Relaxed structures: LaOI on MoSTe

In the stack, the two sheets are strained by up to about 3% to share a cell.

The stack (I16La16Mo15O16S15Te15), relaxed in r2SCAN+rVV10:
93
Lattice="11.8998 0 0 -0.2363 11.8975 0 0 0 27.4394" pbc="T T F"
S 6.872 0.267 6.977
S 3.683 1.056 6.985
S 0.495 1.847 6.985
S 9.201 2.647 6.979
S 6.014 3.437 6.986
S 2.833 4.221 6.983
S 11.535 5.024 6.975
S 8.349 5.818 6.985
S 5.168 6.6 6.981
S 1.97 7.403 6.974
S 10.683 8.196 6.983
S 7.497 8.986 6.983
S 4.303 9.783 6.975
S 1.115 10.574 6.986
S 9.827 11.369 6.985
Mo 11.898 0.003 8.471
Mo 8.705 0.801 8.466
Mo 5.518 1.59 8.469
Mo 2.33 2.381 8.474
Mo 11.039 3.178 8.463
Mo 7.851 3.972 8.47
Mo 4.663 4.762 8.476
Mo 1.477 5.552 8.456
Mo 10.184 6.352 8.468
Mo 6.997 7.142 8.474
Mo 3.812 7.931 8.455
Mo 0.616 8.731 8.469
Mo 9.331 9.522 8.47
Mo 6.14 10.316 8.461
Mo 2.948 11.109 8.469
Te 6.87 0.26 10.379
Te 3.686 1.054 10.389
Te 0.487 1.852 10.381
Te 9.208 2.646 10.381
Te 6.018 3.434 10.386
Te 2.822 4.229 10.387
Te 11.546 5.026 10.369
Te 8.351 5.815 10.387
Te 5.16 6.612 10.388
Te 1.977 7.397 10.36
Te 10.683 8.195 10.391
Te 7.493 8.996 10.381
Te 4.303 9.772 10.366
Te 1.116 10.574 10.392
Te 9.82 11.374 10.377
I 1.777 1.659 14.317
I 7.718 1.659 14.31
I 4.684 4.634 14.308
I 10.623 4.626 14.322
I 1.643 7.611 14.338
I 7.597 7.598 14.315
I 4.571 10.593 14.326
I 10.522 10.572 14.324
La 4.743 1.658 16.196
La 10.691 1.656 16.195
La 1.709 4.629 16.197
La 7.657 4.632 16.197
La 4.625 7.604 16.197
La 10.57 7.604 16.198
La 1.59 10.581 16.197
La 7.54 10.581 16.195
O 0.309 0.168 17.347
O 6.261 0.168 17.348
O 3.225 3.143 17.347
O 9.175 3.141 17.348
O 0.19 6.115 17.347
O 6.14 6.118 17.348
O 3.108 9.092 17.347
O 9.055 9.091 17.347
O 3.284 0.169 17.357
O 9.234 0.168 17.354
O 0.25 3.141 17.354
O 6.2 3.143 17.355
O 3.167 6.116 17.354
O 9.114 6.118 17.357
O 0.131 9.092 17.358
O 6.082 9.092 17.355
La 1.766 1.657 18.516
La 7.716 1.657 18.517
La 4.682 4.631 18.517
La 10.631 4.631 18.515
La 1.647 7.606 18.514
La 7.595 7.61 18.519
La 4.563 10.581 18.516
La 10.514 10.58 18.516
I 4.743 1.657 20.381
I 10.693 1.657 20.381
I 1.708 4.632 20.38
I 7.658 4.632 20.381
I 4.624 7.607 20.381
I 10.574 7.607 20.381
I 1.59 10.581 20.381
I 7.54 10.581 20.381
